Relaxed crystal structures

BaTaN2 (P4/nmm), relaxed in PBE:
{"group": "P4/nmm", "origin": 2, "cell": {"a": 4.089, "c": 8.305}, "sites": [["Ba", "2c", 0.25, 0.25, 0.8501], ["Ta", "2c", 0.25, 0.25, 0.4228], ["N", "2b", 0.75, 0.25, 0.5], ["N", "2c", 0.25, 0.25, 0.1974]]}

LaTaN2 (P4/nmm), relaxed in PBE:
{"group": "P4/nmm", "origin": 2, "cell": {"a": 3.92, "c": 8.2}, "sites": [["La", "2c", 0.25, 0.25, 0.8605], ["Ta", "2c", 0.25, 0.25, 0.4063], ["N", "2b", 0.75, 0.25, 0.5], ["N", "2c", 0.25, 0.25, 0.1686]]}

NaTa3N4 (P-3m1), relaxed in PBE:
{"group": "P-3m1", "cell": {"a": 3.079, "c": 11.09}, "sites": [["Na", "1a", 0, 0, 0], ["Ta", "1b", 0, 0, 0.5], ["Ta", "2d", "2/3", "1/3", 0.2605], ["N", "2d", "1/3", "2/3", 0.1573], ["N", "2d", "1/3", "2/3", 0.3877]]}

CaLaTa2N4 (P2/m), relaxed in PBE:
{"group": "P2/m", "cell": {"a": 5.62, "b": 3.24, "c": 5.981, "beta": 108.17}, "sites": [["Ca", "1a", 0, 0, 0], ["La", "1e", 0.5, 0.5, 0], ["Ta", "1f", 0, 0.5, 0.5], ["Ta", "1g", 0.5, 0, 0.5], ["N", "2m", 0.7724, 0, 0.2978], ["N", "2n", 0.259, 0.5, 0.2941]]}

NaYTa2N4 (P2/m), relaxed in PBE:
{"group": "P2/m", "cell": {"a": 5.452, "b": 3.171, "c": 5.806, "beta": 108.06}, "sites": [["Na", "1a", 0, 0, 0], ["Y", "1e", 0.5, 0.5, 0], ["Ta", "1f", 0, 0.5, 0.5], ["Ta", "1g", 0.5, 0, 0.5], ["N", "2m", 0.7597, 0, 0.279], ["N", "2n", 0.2678, 0.5, 0.2913]]}

Ba3Ta5N10 (Cm), relaxed in PBE:
{"group": "Cm", "cell": {"a": 5.461, "b": 15.609, "c": 6.667, "beta": 103.12}, "sites": [["Ba", "2a", 0.203, 0, 0.5], ["Ba", "4b", 0.2655, 0.3237, 0.5024], ["Ta", "2a", -0.026, 0, -0.0212], ["Ta", "4b", -0.0083, 0.2005, 0.0216], ["Ta", "4b", -0.0179, 0.4007, -0.003], ["N", "2a", 0.3594, 0, 0.1587], ["N", "4b", 0.3636, 0.2008, 0.1904], ["N", "4b", 0.3618, 0.4034, 0.1705], ["N", "2a", 0.5962, 0, 0.8204], ["N", "4b", 0.5971, 0.2033, 0.842], ["N", "4b", 0.6008, 0.3985, 0.8255]]}

Sr2Ta3N6 (C2/m), relaxed in PBE:
{"group": "C2/m", "cell": {"a": 5.452, "b": 9.438, "c": 6.271, "beta": 106.72}, "sites": [["Sr", "4g", 0, 0.3327, 0], ["Ta", "2d", 0, 0.5, 0.5], ["Ta", "4h", 0, 0.1644, 0.5], ["N", "4i", 0.7664, 0, 0.3107], ["N", "8j", 0.7729, 0.3313, 0.3118]]}

CaTa3Mo2N4 (P21/m), relaxed in PBE:
{"group": "P2_1/m", "cell": {"a": 6.353, "b": 3.117, "c": 12.429, "beta": 88.99}, "sites": [["Ca", "2e", 0.3853, 0.75, 0.0917], ["Ta", "2e", 0.8887, 0.75, 0.0825], ["N", "2e", 0.1145, 0.25, 0.1002], ["N", "2e", 0.6608, 0.25, 0.1077], ["Ta", "2e", 0.1312, 0.25, 0.2872], ["Ta", "2e", 0.6334, 0.25, 0.2868], ["N", "2e", 0.3825, 0.75, 0.275], ["N", "2e", 0.8838, 0.75, 0.2658], ["Mo", "2e", 0.3751, 0.75, 0.4436], ["Mo", "2e", 0.8788, 0.75, 0.4395]]}

Ba3Ta5N10 (C2/m), relaxed in PBE:
{"group": "C2/m", "cell": {"a": 5.462, "b": 15.645, "c": 6.692, "beta": 104.05}, "sites": [["Ba", "2a", 0, 0, 0], ["Ba", "4g", 0, 0.3613, 0], ["Ta", "2d", 0, 0.5, 0.5], ["Ta", "4h", 0, 0.1009, 0.5], ["Ta", "4h", 0, 0.2983, 0.5], ["N", "4i", 0.7788, 0, 0.3222], ["N", "8j", 0.7848, 0.2005, 0.3333], ["N", "8j", 0.7815, 0.4003, 0.3268]]}

KTa3N5 (Cmcm), relaxed in PBE:
{"group": "Cmcm", "cell": {"a": 4.052, "b": 10.446, "c": 10.663}, "sites": [["K", "4c", 0, 0.4891, 0.25], ["Ta", "4c", 0, 0.2032, 0.25], ["Ta", "8f", 0, 0.1426, 0.5408], ["N", "4c", 0, 0.7531, 0.25], ["N", "8f", 0, 0.0479, 0.1174], ["N", "8f", 0, 0.314, 0.0754]]}

Ta4N5 (I4/m), relaxed in PBE:
{"group": "I4/m", "cell": {"a": 6.888, "c": 4.291}, "sites": [["Ta", "8h", 0.395, 0.2161, 0], ["N", "2b", 0, 0, 0.5], ["N", "8h", 0.0917, 0.3071, 0]]}
